Relaxed crystal structures

Ag2CdSnTe2Se2 (Fmm2), relaxed in r2SCAN:
{"group": "Fmm2", "cell": {"a": 8.709, "b": 8.961, "c": 12.673}, "sites": [["Ag", "8b", 0.25, 0.25, 0], ["Cd", "4a", 0, 0, 0.2283], ["Sn", "4a", 0, 0, 0.733], ["Te", "8c", 0, 0.2474, 0.8637], ["Se", "8d", 0.2394, 0, 0.6112]]}

Ag2CdSnTe2Se2 (P1), relaxed in r2SCAN:
{"group": "P1", "cell": {"a": 6.322, "b": 6.317, "c": 7.612, "alpha": 66.28, "beta": 65.13, "gamma": 89.99}, "sites": [["Ag", "1a", 0.982, 0, 0], ["Sn", "1a", 0.5119, 0.5002, -0.0007], ["Ag", "1a", 0.7394, 0.2815, 0.5004], ["Cd", "1a", 0.2418, 0.7288, 0.499], ["Te", "1a", 0.1165, 0.1327, 0.2539], ["Se", "1a", 0.6199, 0.6251, 0.2401], ["Te", "1a", 0.3813, 0.8769, 0.7456], ["Se", "1a", 0.862, 0.3747, 0.7582]]}
